Relaxed structures from a DFT study of an adlayer of SiH3 on Si-terminated NbSi2(10-12)

They can include metastable forms and reference structures, such as a clean host or a free molecule. Learned potentials proposed many of the starting structures, and made any amorphous part.

A slab (H30Nb27Si70), relaxed in rev-vdW-DF2 with the first 45 atoms held:
127
Lattice="14.3393 0 0 -4.658 10.7008 0 0 0 25" pbc="T T F"
Si 10.837 1.617 6
Si 6.56 2.243 6.037
Si -0.275 5.184 6
Si 9.787 5.81 6.037
Si 2.952 8.751 6
Si -1.325 9.377 6.037
Si 13.782 0.504 6.487
Si 2.67 4.071 6.487
Si 5.897 7.638 6.487
Nb 8.364 0.541 6.881
Si 4.105 1.081 6.863
Nb 11.592 4.108 6.881
Si 7.332 4.648 6.863
Nb 0.479 7.674 6.881
Si 10.559 8.215 6.863
Nb 0.284 2.986 7.313
Nb 3.511 6.553 7.313
Nb 6.738 10.12 7.313
Nb 1.702 0.082 7.744
Nb 4.929 3.648 7.744
Nb 8.156 7.215 7.744
Si 9.119 3.031 7.763
Si -1.993 6.598 7.763
Si 1.234 10.165 7.763
Si 12.238 1.901 8.138
Si 1.126 5.468 8.138
Si 4.353 9.035 8.138
Si 6.803 2.023 8.588
Si 2.526 2.649 8.626
Si 10.03 5.59 8.588
Si 5.753 6.216 8.626
Si -1.082 9.157 8.588
Si 8.981 9.783 8.626
Si 9.748 0.911 9.076
Si -1.364 4.478 9.076
Si 1.863 8.045 9.076
Nb 4.331 0.947 9.47
Si 0.071 1.487 9.451
Nb 7.558 4.514 9.47
Si 3.298 5.054 9.451
Nb 10.785 8.081 9.47
Si 6.525 8.621 9.451
Nb 10.589 3.393 9.901
Nb -0.523 6.96 9.901
Nb 2.704 10.526 9.901
Nb 11.997 0.494 10.289
Si 5.084 3.433 10.33
Nb 0.907 4.078 10.324
Si 8.317 6.995 10.311
Nb 4.121 7.635 10.29
Si -2.794 10.585 10.327
Si 8.222 2.279 10.704
Si 11.445 5.847 10.699
Si 0.342 9.423 10.703
Si 12.845 3.052 11.175
Si 1.729 6.636 11.163
Si 9.143 9.546 11.239
Si 4.949 10.203 11.169
Si 2.735 2.464 11.315
Si 5.937 5.994 11.257
Si 8.954 4.867 11.749
Si -2.154 8.426 11.726
Si 5.706 1.314 11.774
Nb 0.278 1.36 12.049
Nb 3.524 4.957 12.017
Nb 6.731 8.51 11.994
Si 10.428 1.887 12.207
Si -0.717 5.469 12.168
Si 2.538 9.025 12.246
Nb 6.566 3.758 12.433
Nb 9.771 7.299 12.436
Nb 3.283 0.205 12.468
Nb 8.01 0.84 12.847
Nb 11.255 4.402 12.841
Nb 0.131 7.977 12.83
Si 12.217 0.366 12.907
Si 4.362 7.505 12.886
Si 1.13 4.096 12.961
Si -3.723 9.752 13.126
Si 7.425 6.311 13.172
Si 4.255 2.762 13.339
Si 8.866 3.183 13.582
Si -2.26 6.761 13.586
Si 0.914 10.349 13.609
Si 5.3 9.958 13.735
Si -0.958 3.021 13.801
Si 2.13 6.484 13.781
Si 1.515 1.281 14.33
H 2.943 0.467 14.351
H 6.237 3.69 14.365
H 9.297 7.221 14.399
H 8.167 1.049 14.801
H 1.984 2.649 14.79
H 11.404 4.608 14.789
H 0.278 8.209 14.774
Si 6.455 5.183 14.91
Si 9.67 8.682 14.935
H 5.084 5.65 15.248
Si -1.146 7.751 15.344
H 8.363 9.266 15.346
Si 6.775 0.491 15.376
Si 10.027 4.039 15.37
H 1.027 0.641 15.602
Si 3.93 2.916 15.731
H 6.484 8.023 16.049
H -1.6 9.014 15.989
Si 5.632 9.252 15.979
H 6.323 1.681 16.14
H 2.927 3.949 16.115
H 7.244 4.903 16.142
H 10.475 8.338 16.14
Si -0.78 2.901 16.186
H 9.575 5.221 16.156
Si 2.291 6.47 16.17
H 10.49 2.943 16.271
H 2.577 10.128 16.306
H 3.574 1.61 16.374
H 5.196 3.369 16.402
H -0.737 6.747 16.366
H 1.881 7.851 16.583
H 4.335 8.912 16.634
H 12.825 1.699 16.697
H -1.45 4.129 16.722
H 3.65 6.221 16.734
H 0.602 2.882 16.752
H 1.324 5.511 16.784
H 6.291 10.342 16.771

A slab (H30Nb27Si70), relaxed in rev-vdW-DF2 with the first 45 atoms held:
127
Lattice="14.3393 0 0 -4.658 10.7008 0 0 0 25" pbc="T T F"
Si 10.837 1.617 6
Si 6.56 2.243 6.037
Si -0.275 5.184 6
Si 9.787 5.81 6.037
Si 2.952 8.751 6
Si -1.325 9.377 6.037
Si 13.782 0.504 6.487
Si 2.67 4.071 6.487
Si 5.897 7.638 6.487
Nb 8.364 0.541 6.881
Si 4.105 1.081 6.863
Nb 11.592 4.108 6.881
Si 7.332 4.648 6.863
Nb 0.479 7.674 6.881
Si 10.559 8.215 6.863
Nb 0.284 2.986 7.313
Nb 3.511 6.553 7.313
Nb 6.738 10.12 7.313
Nb 1.702 0.082 7.744
Nb 4.929 3.648 7.744
Nb 8.156 7.215 7.744
Si 9.119 3.031 7.763
Si -1.993 6.598 7.763
Si 1.234 10.165 7.763
Si 12.238 1.901 8.138
Si 1.126 5.468 8.138
Si 4.353 9.035 8.138
Si 6.803 2.023 8.588
Si 2.526 2.649 8.626
Si 10.03 5.59 8.588
Si 5.753 6.216 8.626
Si -1.082 9.157 8.588
Si 8.981 9.783 8.626
Si 9.748 0.911 9.076
Si -1.364 4.478 9.076
Si 1.863 8.045 9.076
Nb 4.331 0.947 9.47
Si 0.071 1.487 9.451
Nb 7.558 4.514 9.47
Si 3.298 5.054 9.451
Nb 10.785 8.081 9.47
Si 6.525 8.621 9.451
Nb 10.589 3.393 9.901
Nb -0.523 6.96 9.901
Nb 2.704 10.526 9.901
Si 5.09 3.437 10.316
Nb 0.894 4.068 10.281
Si 8.31 7.009 10.32
Nb 4.113 7.614 10.272
Si -2.799 10.567 10.317
Nb 12.006 0.498 10.365
Si 8.209 2.294 10.706
Si 11.446 5.86 10.702
Si 0.319 9.428 10.709
Si 2.721 2.423 11.244
Si 12.841 3.088 11.163
Si 5.957 5.999 11.241
Si 1.726 6.635 11.172
Si 9.18 9.551 11.249
Si 4.954 10.228 11.191
Si 5.701 1.329 11.746
Si 8.942 4.892 11.738
Si -2.162 8.457 11.758
Nb 0.305 1.411 11.999
Nb 3.501 4.95 11.996
Nb 6.723 8.534 12.007
Si 10.417 1.898 12.194
Si -0.669 5.451 12.208
Si 2.57 9.011 12.216
Nb 3.305 0.193 12.448
Nb 6.54 3.766 12.438
Nb 9.785 7.318 12.443
Nb 7.99 0.859 12.842
Nb 11.254 4.435 12.845
Si 1.134 3.912 12.868
Si 4.363 7.274 12.865
Nb 0.156 7.983 12.857
Si 12.344 0.47 12.996
Si 4.141 2.753 13.213
Si 7.393 6.338 13.208
Si -3.771 9.897 13.232
Si 8.858 3.231 13.558
Si -2.227 6.789 13.58
Si 0.955 10.365 13.558
Si -1.093 2.901 13.734
Si 4.672 9.47 13.717
Si 1.881 6.202 13.772
H 2.912 0.045 14.378
H 6.102 3.66 14.357
H 9.427 7.108 14.351
H 8.112 1.096 14.821
H 11.358 4.62 14.829
H 0.317 8.193 14.816
Si 3.113 1.544 14.911
Si 6.418 5.126 14.919
Si 9.669 8.584 14.939
Si 11.731 0.382 15.274
Si 6.628 0.774 15.323
H 1.719 1.899 15.281
Si 9.886 4.278 15.343
H 5.056 5.553 15.317
Si -1.145 7.807 15.351
H 8.288 8.819 15.437
H 10.687 1.392 15.615
H 6.571 9.756 15.729
H 6.17 2.083 15.86
H 9.43 5.589 15.879
H -1.605 9.097 15.934
Si 4.344 8.793 15.977
H 12.984 0.6 16.071
H 3.909 1.267 16.145
Si -0.782 3.156 16.085
H 2.17 4.051 16.127
H -0.455 4.616 16.138
H 7.21 4.777 16.137
Si 2.261 5.543 16.051
H 2.954 8.25 16.131
H 10.534 8.282 16.116
H 5.33 7.726 16.333
H -0.793 6.857 16.44
H 10.16 3.363 16.482
H 2.25 10.562 16.464
H 3.607 5.901 16.574
H 0.288 2.385 16.783
H 12.299 2.981 16.865
H 1.267 6.141 16.991
H 4.493 9.913 16.956

A slab (H30Nb27Si70), relaxed in rev-vdW-DF2 with the first 45 atoms held:
127
Lattice="14.3393 0 0 -4.658 10.7008 0 0 0 25" pbc="T T F"
Si 10.837 1.617 6
Si 6.56 2.243 6.037
Si -0.275 5.184 6
Si 9.787 5.81 6.037
Si 2.952 8.751 6
Si -1.325 9.377 6.037
Si 13.782 0.504 6.487
Si 2.67 4.071 6.487
Si 5.897 7.638 6.487
Nb 8.364 0.541 6.881
Si 4.105 1.081 6.863
Nb 11.592 4.108 6.881
Si 7.332 4.648 6.863
Nb 0.479 7.674 6.881
Si 10.559 8.215 6.863
Nb 0.284 2.986 7.313
Nb 3.511 6.553 7.313
Nb 6.738 10.12 7.313
Nb 1.702 0.082 7.744
Nb 4.929 3.648 7.744
Nb 8.156 7.215 7.744
Si 9.119 3.031 7.763
Si -1.993 6.598 7.763
Si 1.234 10.165 7.763
Si 12.238 1.901 8.138
Si 1.126 5.468 8.138
Si 4.353 9.035 8.138
Si 6.803 2.023 8.588
Si 2.526 2.649 8.626
Si 10.03 5.59 8.588
Si 5.753 6.216 8.626
Si -1.082 9.157 8.588
Si 8.981 9.783 8.626
Si 9.748 0.911 9.076
Si -1.364 4.478 9.076
Si 1.863 8.045 9.076
Nb 4.331 0.947 9.47
Si 0.071 1.487 9.451
Nb 7.558 4.514 9.47
Si 3.298 5.054 9.451
Nb 10.785 8.081 9.47
Si 6.525 8.621 9.451
Nb 10.589 3.393 9.901
Nb -0.523 6.96 9.901
Nb 2.704 10.526 9.901
Nb 11.994 0.488 10.3
Si 5.093 3.45 10.345
Nb 0.899 4.05 10.334
Si 8.334 7.002 10.314
Nb 4.12 7.624 10.326
Si -2.803 10.579 10.322
Si 8.219 2.28 10.712
Si 11.453 5.855 10.699
Si 0.342 9.419 10.711
Si 6.019 6.019 11.134
Si 2.784 2.45 11.154
Si 12.835 3.087 11.198
Si 1.743 6.656 11.214
Si 4.934 10.209 11.186
Si 9.136 9.54 11.255
Si 5.731 1.347 11.723
Si 8.962 4.909 11.688
Si -2.147 8.466 11.697
Nb 6.736 8.535 12.007
Nb 0.262 1.372 12.102
Si 10.413 1.899 12.185
Nb 3.576 4.965 12.186
Si -0.686 5.446 12.196
Si 2.52 9.035 12.221
Nb 9.812 7.308 12.435
Nb 3.282 0.24 12.454
Nb 6.567 3.82 12.456
Nb 11.203 4.431 12.845
Si 12.144 0.225 12.915
Nb 7.99 0.871 12.876
Si 1.163 3.885 12.932
Si 4.366 7.521 12.923
Nb 0.097 8 12.858
Si 7.434 6.327 13.133
Si -3.691 9.774 13.128
Si 4.24 2.607 13.369
Si 8.928 3.265 13.597
Si -2.134 6.77 13.614
Si 1.04 10.388 13.631
Si 12.704 2.441 13.747
Si 5.037 9.733 13.75
Si 1.665 6.1 13.786
H 0.342 1.142 13.954
Si 1.934 1.77 14.034
H 3.729 4.79 14.04
Si 5.384 5.478 14.07
H 2.741 0.182 14.282
H 6.191 3.941 14.321
H 9.484 7.212 14.432
H 10.867 4.32 14.791
H -0.258 7.93 14.816
H 7.743 0.833 14.888
Si 9.813 8.682 14.965
H 1.712 1.964 15.492
Si 8.676 1.992 15.466
Si 11.729 5.494 15.45
H 5.242 5.735 15.53
Si 0.559 9.138 15.471
H 8.49 9.102 15.504
Si 4.638 2.345 15.731
H 5.928 1.635 15.914
Si 5.461 9.244 16.037
H 9.867 1.337 16.074
Si 13.108 2.079 16.07
Si 1.916 5.669 16.11
H -3.537 8.453 16.057
H -1.516 4.838 16.222
H 5.949 7.839 16.183
H 13.525 0.655 16.272
H 2.171 4.212 16.326
H 1.657 8.523 16.276
H 3.604 1.516 16.418
H 4.729 3.663 16.43
H 10.674 5.981 16.387
H -0.52 9.653 16.365
H 7.81 2.554 16.541
H -0.143 2.945 16.616
H 6.495 10.142 16.635
H 3.057 6.433 16.706
H 0.665 6.046 16.838
H 4.19 9.404 16.814
H 11.871 2.343 16.866

A slab (H36Nb27Si72), relaxed in rev-vdW-DF2 with the first 45 atoms held:
135
Lattice="14.3393 0 0 -4.658 10.7008 0 0 0 25" pbc="T T F"
Si 10.837 1.617 6
Si 6.56 2.243 6.037
Si -0.275 5.184 6
Si 9.787 5.81 6.037
Si 2.952 8.751 6
Si -1.325 9.377 6.037
Si 13.782 0.504 6.487
Si 2.67 4.071 6.487
Si 5.897 7.638 6.487
Nb 8.364 0.541 6.881
Si 4.105 1.081 6.863
Nb 11.592 4.108 6.881
Si 7.332 4.648 6.863
Nb 0.479 7.674 6.881
Si 10.559 8.215 6.863
Nb 0.284 2.986 7.313
Nb 3.511 6.553 7.313
Nb 6.738 10.12 7.313
Nb 1.702 0.082 7.744
Nb 4.929 3.648 7.744
Nb 8.156 7.215 7.744
Si 9.119 3.031 7.763
Si -1.993 6.598 7.763
Si 1.234 10.165 7.763
Si 12.238 1.901 8.138
Si 1.126 5.468 8.138
Si 4.353 9.035 8.138
Si 6.803 2.023 8.588
Si 2.526 2.649 8.626
Si 10.03 5.59 8.588
Si 5.753 6.216 8.626
Si -1.082 9.157 8.588
Si 8.981 9.783 8.626
Si 9.748 0.911 9.076
Si -1.364 4.478 9.076
Si 1.863 8.045 9.076
Nb 4.331 0.947 9.47
Si 0.071 1.487 9.451
Nb 7.558 4.514 9.47
Si 3.298 5.054 9.451
Nb 10.785 8.081 9.47
Si 6.525 8.621 9.451
Nb 10.589 3.393 9.901
Nb -0.523 6.96 9.901
Nb 2.704 10.526 9.901
Nb 12.004 0.48 10.328
Si 5.079 3.439 10.328
Nb 0.892 4.047 10.328
Si 8.306 7.006 10.328
Nb 4.119 7.614 10.328
Si -2.806 10.573 10.328
Si 8.225 2.282 10.704
Si 11.452 5.849 10.704
Si 0.34 9.416 10.704
Si 2.769 2.434 11.134
Si 5.997 6.001 11.134
Si 9.224 9.568 11.134
Si 12.834 3.088 11.21
Si 1.722 6.655 11.21
Si 4.949 10.222 11.21
Si 5.746 1.342 11.681
Si 8.973 4.909 11.681
Si -2.139 8.476 11.681
Nb 0.272 1.352 12.136
Nb 3.499 4.919 12.136
Nb 6.726 8.486 12.136
Si 10.387 1.916 12.208
Si -0.725 5.482 12.208
Si 2.502 9.05 12.208
Nb 3.301 0.239 12.442
Nb 6.528 3.806 12.442
Nb 9.755 7.373 12.442
Si 12.192 0.309 12.902
Nb 7.979 0.878 12.862
Si 1.079 3.875 12.902
Nb 11.206 4.445 12.862
Si 4.306 7.442 12.902
Nb 0.094 8.012 12.862
Si 4.308 2.572 13.339
Si 7.535 6.139 13.339
Si -3.577 9.707 13.339
Si 8.902 3.293 13.631
Si -2.21 6.86 13.631
Si 1.017 10.427 13.631
Si 12.727 2.499 13.773
Si 1.615 6.066 13.773
Si 4.842 9.632 13.773
H 0.402 1.177 14.005
Si 1.987 1.848 13.987
H 3.629 4.744 14.005
Si 5.214 5.416 13.987
H 6.856 8.312 14.005
Si 8.442 8.983 13.987
H 2.912 0.354 14.281
H 6.138 3.921 14.281
H 9.366 7.488 14.281
H 7.805 0.8 14.869
H 11.033 4.367 14.869
H -0.08 7.934 14.869
Si 8.804 1.909 15.432
H 1.873 2.144 15.44
Si -2.308 5.477 15.432
H 5.1 5.712 15.44
Si 0.919 9.043 15.432
H 8.327 9.278 15.44
Si 4.645 2.331 15.716
Si 7.872 5.898 15.716
Si -3.238 9.464 15.716
H 10.092 1.259 15.818
H -1.021 4.827 15.819
H 2.208 8.394 15.817
H 6.063 2.002 16.017
H 9.29 5.566 16.016
H -1.821 9.131 16.015
Si 12.944 2.104 16.122
Si 1.835 5.671 16.122
Si 5.062 9.237 16.123
H 3.794 1.258 16.315
H 7.019 4.826 16.315
H 10.248 8.392 16.315
H 1.113 0.058 16.402
H 12.84 0.642 16.412
H 4.335 3.625 16.402
H 1.732 4.209 16.411
H 7.564 7.192 16.402
H 4.958 7.775 16.411
H 8.067 2.317 16.662
H -0.098 2.595 16.68
H 11.293 5.884 16.662
H 3.132 6.163 16.682
H 0.183 9.451 16.662
H 6.359 9.729 16.68
H 11.836 2.805 16.846
H 0.727 6.371 16.846
H 3.954 9.938 16.847

A slab (H36Nb27Si72), relaxed in rev-vdW-DF2 with the first 45 atoms held:
135
Lattice="14.3393 0 0 -4.658 10.7008 0 0 0 25" pbc="T T F"
Si 10.837 1.617 6
Si 6.56 2.243 6.037
Si -0.275 5.184 6
Si 9.787 5.81 6.037
Si 2.952 8.751 6
Si -1.325 9.377 6.037
Si 13.782 0.504 6.487
Si 2.67 4.071 6.487
Si 5.897 7.638 6.487
Nb 8.364 0.541 6.881
Si 4.105 1.081 6.863
Nb 11.592 4.108 6.881
Si 7.332 4.648 6.863
Nb 0.479 7.674 6.881
Si 10.559 8.215 6.863
Nb 0.284 2.986 7.313
Nb 3.511 6.553 7.313
Nb 6.738 10.12 7.313
Nb 1.702 0.082 7.744
Nb 4.929 3.648 7.744
Nb 8.156 7.215 7.744
Si 9.119 3.031 7.763
Si -1.993 6.598 7.763
Si 1.234 10.165 7.763
Si 12.238 1.901 8.138
Si 1.126 5.468 8.138
Si 4.353 9.035 8.138
Si 6.803 2.023 8.588
Si 2.526 2.649 8.626
Si 10.03 5.59 8.588
Si 5.753 6.216 8.626
Si -1.082 9.157 8.588
Si 8.981 9.783 8.626
Si 9.748 0.911 9.076
Si -1.364 4.478 9.076
Si 1.863 8.045 9.076
Nb 4.331 0.947 9.47
Si 0.071 1.487 9.451
Nb 7.558 4.514 9.47
Si 3.298 5.054 9.451
Nb 10.785 8.081 9.47
Si 6.525 8.621 9.451
Nb 10.589 3.393 9.901
Nb -0.523 6.96 9.901
Nb 2.704 10.526 9.901
Nb 11.997 0.49 10.342
Si 5.07 3.443 10.335
Nb 0.89 4.058 10.295
Si 8.307 7.01 10.327
Nb 4.121 7.612 10.333
Si -2.794 10.573 10.32
Si 8.23 2.272 10.709
Si 11.466 5.854 10.689
Si 0.335 9.41 10.717
Si 6.007 6.013 11.145
Si 9.226 9.57 11.119
Si 12.827 3.056 11.189
Si 1.725 6.638 11.216
Si 4.961 10.203 11.214
Si 2.735 2.436 11.26
Si 5.743 1.343 11.686
Si 8.965 4.909 11.664
Si -2.134 8.434 11.706
Nb 0.291 1.401 12.034
Nb 3.501 4.906 12.133
Si -0.714 5.489 12.148
Si 10.377 1.896 12.198
Nb 6.781 8.495 12.181
Si 2.509 9.023 12.217
Nb 3.285 0.196 12.449
Nb 6.55 3.811 12.444
Nb 9.765 7.337 12.431
Nb 11.222 4.421 12.83
Si 12.218 0.33 12.935
Nb 7.981 0.854 12.857
Si 1.012 3.848 12.868
Si 4.347 7.43 12.912
Nb 0.086 7.982 12.875
Si -3.752 9.799 13.101
Si 4.313 2.544 13.305
Si 7.517 6.148 13.373
Si 1.019 10.396 13.609
Si 8.882 3.264 13.654
Si 1.578 5.988 13.793
Si -2.325 6.859 13.753
Si 4.862 9.622 13.781
Si 12.843 2.45 13.879
H 3.631 4.666 13.998
Si 5.203 5.371 14
H 6.93 8.297 14.035
Si 8.574 8.993 14.095
H 2.947 0.31 14.334
Si 1.655 1.351 14.285
H 6.095 3.853 14.271
H 10.096 4.29 14.324
H 9.349 7.446 14.277
H 7.797 0.791 14.876
H 2.195 2.646 14.87
H -0.066 7.893 14.868
Si 12.257 4.762 15.1
Si 0.843 9.076 15.443
H 1.056 0.691 15.494
Si 8.753 1.896 15.487
H -0.644 4.972 15.476
H 5.093 5.668 15.452
H 8.431 9.111 15.57
Si 4.569 2.296 15.672
Si 7.877 5.843 15.749
H -2.477 9.216 15.805
H 10.028 1.243 15.905
H 5.959 1.861 15.985
H 9.292 5.451 16.011
Si -2.582 7.73 15.968
H 2.088 8.444 15.971
Si 1.864 5.648 16.148
Si 5.094 9.223 16.123
Si 13.093 1.909 16.235
H 3.644 1.295 16.289
H 7.006 4.762 16.303
H 13.248 0.435 16.388
H 4.365 3.61 16.358
H 11.51 4.661 16.395
H 5.05 7.754 16.391
H 1.789 4.191 16.468
H 7.609 7.103 16.507
H 3.175 6.17 16.642
H 10.423 7.427 16.564
H -0.023 9.54 16.562
H 7.961 2.281 16.689
H 6.381 9.754 16.666
H -0.075 2.594 16.862
H 0.781 6.351 16.9
H -1.521 7.296 16.928
H 3.97 9.871 16.869
H 11.87 2.309 16.995

A slab (H36Nb27Si72), relaxed in rev-vdW-DF2 with the first 45 atoms held:
135
Lattice="14.3393 0 0 -4.658 10.7008 0 0 0 25" pbc="T T F"
Si 10.837 1.617 6
Si 6.56 2.243 6.037
Si -0.275 5.184 6
Si 9.787 5.81 6.037
Si 2.952 8.751 6
Si -1.325 9.377 6.037
Si 13.782 0.504 6.487
Si 2.67 4.071 6.487
Si 5.897 7.638 6.487
Nb 8.364 0.541 6.881
Si 4.105 1.081 6.863
Nb 11.592 4.108 6.881
Si 7.332 4.648 6.863
Nb 0.479 7.674 6.881
Si 10.559 8.215 6.863
Nb 0.284 2.986 7.313
Nb 3.511 6.553 7.313
Nb 6.738 10.12 7.313
Nb 1.702 0.082 7.744
Nb 4.929 3.648 7.744
Nb 8.156 7.215 7.744
Si 9.119 3.031 7.763
Si -1.993 6.598 7.763
Si 1.234 10.165 7.763
Si 12.238 1.901 8.138
Si 1.126 5.468 8.138
Si 4.353 9.035 8.138
Si 6.803 2.023 8.588
Si 2.526 2.649 8.626
Si 10.03 5.59 8.588
Si 5.753 6.216 8.626
Si -1.082 9.157 8.588
Si 8.981 9.783 8.626
Si 9.748 0.911 9.076
Si -1.364 4.478 9.076
Si 1.863 8.045 9.076
Nb 4.331 0.947 9.47
Si 0.071 1.487 9.451
Nb 7.558 4.514 9.47
Si 3.298 5.054 9.451
Nb 10.785 8.081 9.47
Si 6.525 8.621 9.451
Nb 10.589 3.393 9.901
Nb -0.523 6.96 9.901
Nb 2.704 10.526 9.901
Nb 12.004 0.479 10.329
Si 5.081 3.44 10.332
Nb 0.895 4.04 10.321
Si 8.305 7.002 10.327
Nb 4.118 7.613 10.329
Si -2.81 10.574 10.329
Si 8.225 2.284 10.709
Si 11.463 5.855 10.689
Si 0.335 9.414 10.708
Si 2.773 2.43 11.134
Si 5.998 6 11.138
Si 9.222 9.565 11.132
Si 12.844 3.072 11.199
Si 1.721 6.654 11.214
Si 4.947 10.226 11.214
Si 5.748 1.341 11.683
Si 8.962 4.907 11.681
Si -2.147 8.479 11.673
Nb 0.272 1.346 12.137
Nb 3.497 4.915 12.142
Nb 6.721 8.486 12.133
Si 10.378 1.922 12.221
Si -0.706 5.459 12.217
Si 2.499 9.048 12.211
Nb 3.3 0.235 12.444
Nb 6.534 3.806 12.449
Nb 9.751 7.37 12.45
Nb 11.221 4.442 12.823
Si 12.194 0.315 12.901
Nb 7.977 0.881 12.873
Si 1.083 3.858 12.894
Si 4.307 7.431 12.901
Nb 0.073 8 12.872
Si 4.312 2.567 13.339
Si 7.536 6.141 13.348
Si -3.582 9.702 13.341
Si -2.272 6.81 13.634
Si 1.01 10.418 13.634
Si 8.935 3.329 13.68
Si 12.694 2.502 13.801
Si 1.582 6.043 13.775
Si 4.822 9.617 13.774
H 0.408 1.169 14.006
Si 1.989 1.842 13.986
H 3.627 4.741 14.013
Si 5.216 5.406 13.994
H 6.845 8.312 13.999
Si 8.431 8.988 13.985
H 2.916 0.35 14.282
H 6.144 3.911 14.287
H 9.371 7.495 14.278
H 7.802 0.794 14.877
H -0.111 7.913 14.858
Si 11.899 4.96 15.267
H -2.166 6.707 15.268
Si 8.796 1.9 15.45
H 1.884 2.146 15.438
H 5.111 5.701 15.449
Si 0.901 9.019 15.425
H 8.31 9.243 15.446
Si 4.643 2.323 15.716
Si 7.834 5.953 15.738
Si -3.255 9.478 15.722
H 10.083 1.243 15.834
H -1.033 4.786 15.776
H 2.174 8.349 15.825
H 6.062 2.006 16.02
H -1.835 9.163 16.025
Si 12.961 2.021 16.131
Si 1.772 5.63 16.123
H 9.27 5.84 16.103
Si 4.99 9.216 16.127
H 3.799 1.241 16.308
H 7.105 4.773 16.299
H 10.247 8.392 16.319
H 1.078 0.068 16.405
H 12.77 0.564 16.393
H 4.317 3.613 16.403
H 1.645 4.17 16.409
H 7.313 7.191 16.398
H 4.805 7.764 16.424
H 11.065 5.125 16.5
H 0.149 9.421 16.647
H 8.055 2.284 16.685
H -0.054 2.435 16.683
H 3.081 6.095 16.676
H 6.303 9.647 16.697
H 0.676 6.353 16.841
H 3.907 9.976 16.829
H 11.902 2.759 16.894

A slab (H36Nb27Si72), relaxed in rev-vdW-DF2 with the first 45 atoms held:
135
Lattice="14.3393 0 0 -4.658 10.7008 0 0 0 25" pbc="T T F"
Si 10.837 1.617 6
Si 6.56 2.243 6.037
Si -0.275 5.184 6
Si 9.787 5.81 6.037
Si 2.952 8.751 6
Si -1.325 9.377 6.037
Si 13.782 0.504 6.487
Si 2.67 4.071 6.487
Si 5.897 7.638 6.487
Nb 8.364 0.541 6.881
Si 4.105 1.081 6.863
Nb 11.592 4.108 6.881
Si 7.332 4.648 6.863
Nb 0.479 7.674 6.881
Si 10.559 8.215 6.863
Nb 0.284 2.986 7.313
Nb 3.511 6.553 7.313
Nb 6.738 10.12 7.313
Nb 1.702 0.082 7.744
Nb 4.929 3.648 7.744
Nb 8.156 7.215 7.744
Si 9.119 3.031 7.763
Si -1.993 6.598 7.763
Si 1.234 10.165 7.763
Si 12.238 1.901 8.138
Si 1.126 5.468 8.138
Si 4.353 9.035 8.138
Si 6.803 2.023 8.588
Si 2.526 2.649 8.626
Si 10.03 5.59 8.588
Si 5.753 6.216 8.626
Si -1.082 9.157 8.588
Si 8.981 9.783 8.626
Si 9.748 0.911 9.076
Si -1.364 4.478 9.076
Si 1.863 8.045 9.076
Nb 4.331 0.947 9.47
Si 0.071 1.487 9.451
Nb 7.558 4.514 9.47
Si 3.298 5.054 9.451
Nb 10.785 8.081 9.47
Si 6.525 8.621 9.451
Nb 10.589 3.393 9.901
Nb -0.523 6.96 9.901
Nb 2.704 10.526 9.901
Nb 12.007 0.485 10.322
Si 5.079 3.439 10.329
Nb 0.893 4.044 10.329
Si 8.311 6.992 10.336
Nb 4.117 7.608 10.335
Si -2.807 10.568 10.324
Si 8.233 2.283 10.706
Si 11.445 5.847 10.706
Si 0.333 9.414 10.698
Si 2.767 2.421 11.125
Si 6.016 6.01 11.144
Si 9.222 9.562 11.128
Si 12.835 3.084 11.195
Si 1.721 6.641 11.201
Si 4.954 10.25 11.2
Si 5.743 1.338 11.665
Si -2.146 8.468 11.682
Si 8.956 4.876 11.767
Nb 0.285 1.353 12.128
Nb 3.481 4.88 12.123
Nb 6.725 8.495 12.095
Si -0.736 5.478 12.189
Si 2.502 9.039 12.172
Si 10.398 1.919 12.292
Nb 3.303 0.227 12.434
Nb 6.518 3.805 12.457
Nb 9.734 7.372 12.468
Si 12.235 0.362 12.897
Nb 7.963 0.863 12.852
Si 1.045 3.873 12.916
Nb 11.223 4.449 12.857
Si 4.275 7.323 12.916
Nb 0.098 8.004 12.856
Si 4.346 2.528 13.363
Si 7.438 6.237 13.436
Si -3.575 9.705 13.357
Si 4.78 9.494 13.547
Si -2.207 6.859 13.613
Si 1.021 10.422 13.62
Si 8.822 3.262 13.689
Si 12.814 2.586 13.775
Si 1.629 6.07 13.769
H 0.44 1.147 13.996
Si 2.016 1.858 13.963
H 3.563 4.664 13.981
Si 5.166 5.317 14.008
H 6.786 8.443 13.951
Si 8.427 9.033 13.958
H 2.925 0.33 14.269
H 6.201 3.866 14.3
H 9.348 7.433 14.292
H -0.1 7.913 14.848
H 8.03 1.091 14.863
H 11.088 4.366 14.869
Si 9.069 0.032 15.423
H 1.928 2.156 15.417
Si 0.895 9.025 15.416
H 8.239 9.26 15.417
Si -2.358 5.545 15.453
H 4.917 5.499 15.459
Si 4.727 2.217 15.729
Si -3.221 9.471 15.724
H 2.157 8.358 15.848
H 10.245 0.787 15.934
Si 7.112 6.631 15.875
H 6.126 1.77 15.973
Si 8.912 3.622 16.012
H -1.115 4.897 15.968
H 6.033 7.666 16.03
H -1.862 8.92 15.963
Si 13.149 2.097 16.094
Si 1.921 5.695 16.115
H 13.158 0.615 16.286
H 3.808 1.192 16.312
H 9.076 5.066 16.32
H 1.364 0.095 16.413
H 1.959 4.226 16.389
H 10.145 8.541 16.373
H 4.53 3.5 16.474
H 8.362 7.172 16.489
H 3.615 10.134 16.533
H 0.104 2.64 16.606
H 10.098 2.943 16.601
H 11.138 6.018 16.585
H 0.132 9.46 16.621
H 7.691 3.103 16.699
H 6.7 5.431 16.659
H 3.172 6.296 16.673
H 12.063 2.664 16.943
H 0.762 6.286 16.855
